Relaxed structures from a DFT study of these cases:
- solid Cu(C10H19N2)2 (C10H19N2 has SMILES C[N-]C(C)=CC(C)=NCC(C)C); molecular crystal, 2 formula units per primitive cell
- gaseous Cu(C10H19N2)2 (C10H19N2 has SMILES C[N-]C(C)=CC(C)=NCC(C)C); 2 formula units per primitive cell

They can include metastable forms, forms that only their symmetry keeps from distorting, and reference structures, such as a clean host or a free molecule. Many lattices were held, and may come from another functional.

The crystal (Cu(C10H19N2)2, net moment 2 μB), relaxed in rev-vdW-DF2 with the lattice free:
{"group": "C2/c", "cell": {"a": 15.288, "b": 8.249, "c": 17.033, "beta": 96.56}, "sites": [["C", "8f", 0.0262, 0.1883, 0.6601], ["C", "8f", 0.0747, 0.002, 0.4061], ["C", "8f", 0.0878, 0.1183, 0.9735], ["C", "8f", 0.1057, 0.397, 0.2309], ["C", "8f", 0.1231, 0.1477, 0.4162], ["C", "8f", 0.1317, 0.2727, 0.361], ["C", "8f", 0.1566, 0.4573, 0.0984], ["C", "8f", 0.1634, 0.339, 0.168], ["C", "8f", 0.1899, 0.414, 0.3904], ["C", "8f", 0.2408, 0.1834, 0.7971], ["Cu", "4e", 0, 0.1117, 0.25], ["H", "8f", 0.0186, 0.2945, 0.8435], ["H", "8f", 0.0253, 0.1534, 0.9954], ["H", "8f", 0.0409, 0.4313, 0.2], ["H", "8f", 0.0669, 0.1987, 0.6106], ["H", "8f", 0.0704, 0.1976, 0.7154], ["H", "8f", 0.0881, 0.4692, 0.0704], ["H", "8f", 0.1176, 0.2312, 0.9541], ["H", "8f", 0.1317, 0.0688, 0.0233], ["H", "8f", 0.1349, 0.4921, 0.7594], ["H", "8f", 0.1364, 0.2201, 0.1467], ["H", "8f", 0.152, 0.472, 0.8875], ["H", "8f", 0.1611, 0.1635, 0.4738], ["H", "8f", 0.1806, 0.4212, 0.6177], ["H", "8f", 0.1976, 0.4161, 0.0531], ["H", "8f", 0.2009, 0.2324, 0.8415], ["H", "8f", 0.211, 0.0662, 0.7772], ["H", "8f", 0.2166, 0.3946, 0.4523], ["H", "8f", 0.2355, 0.2676, 0.7465], ["H", "8f", 0.2452, 0.432, 0.3551], ["N", "8f", 0.0202, 0.0337, 0.8417], ["N", "8f", 0.0917, 0.2696, 0.2876]]}

A free molecule (20 C, 1 Cu, 38 H and 4 N atoms, net moment 1 μB), relaxed in rev-vdW-DF2:
63
pbc="F F F"
H -2.851 -0.962 -3.076
H 2.525 1.513 3.139
H -3.531 2.327 -2.824
H -2.107 2.211 -3.867
H -3.37 0.956 -3.951
H -0.026 3.681 3.509
H 1.199 2.712 4.369
H -0.514 2.216 4.371
H -1.205 -3.629 -1.811
H -2.672 -3.049 -2.64
H -2.722 -3.457 -0.911
H 3.916 -0.951 1.29
H 4.207 0.456 2.345
H 4.415 0.598 0.585
H -0.912 3.28 -2.284
H -0.642 3.256 -0.526
H -2.302 3.382 -1.17
H -2.179 1.941 2.878
H -2.464 1.99 1.123
H -1.703 3.382 1.941
H -1.772 -1.291 3.615
H -2.457 -2.554 2.559
H -2.32 -0.875 1.969
H 1.276 -3.257 2.464
H -0.311 -4.009 2.773
H 0.33 -2.788 3.898
H 3.158 1.369 -2.694
H 1.625 1.54 -3.587
H 1.692 1.935 -1.848
H 1.965 -2.217 -3.088
H 3.358 -1.138 -3.359
H 1.875 -0.937 -4.322
H 0.517 -2.667 0.214
H -1.132 -3.26 0.474
H 2.044 -1.658 -0.707
H 3.334 -0.459 -0.898
H 0.186 -1.043 2.107
H 0.607 -0.297 -2.26
C -2.245 -0.585 -2.253
C 1.822 1.3 2.334
C -2.099 0.819 -2.203
C 0.527 1.837 2.506
C -1.744 -1.567 -1.37
C 2.344 0.554 1.254
N -1.369 1.452 -1.291
N -0.468 1.651 1.644
N -0.996 -1.286 -0.307
N 1.631 0.213 0.185
C -2.818 1.615 -3.271
C 0.29 2.655 3.758
C -2.105 -3.003 -1.703
C 3.799 0.141 1.377
C -1.313 2.908 -1.322
C -1.757 2.276 1.913
C -1.824 -1.649 2.574
C 0.256 -3.063 2.834
C 2.063 1.244 -2.62
C 2.255 -1.179 -3.318
C -0.497 -2.359 0.549
C 2.236 -0.578 -0.883
C -0.428 -1.957 2.029
C 1.707 -0.203 -2.275
Cu -0.305 0.516 0.059
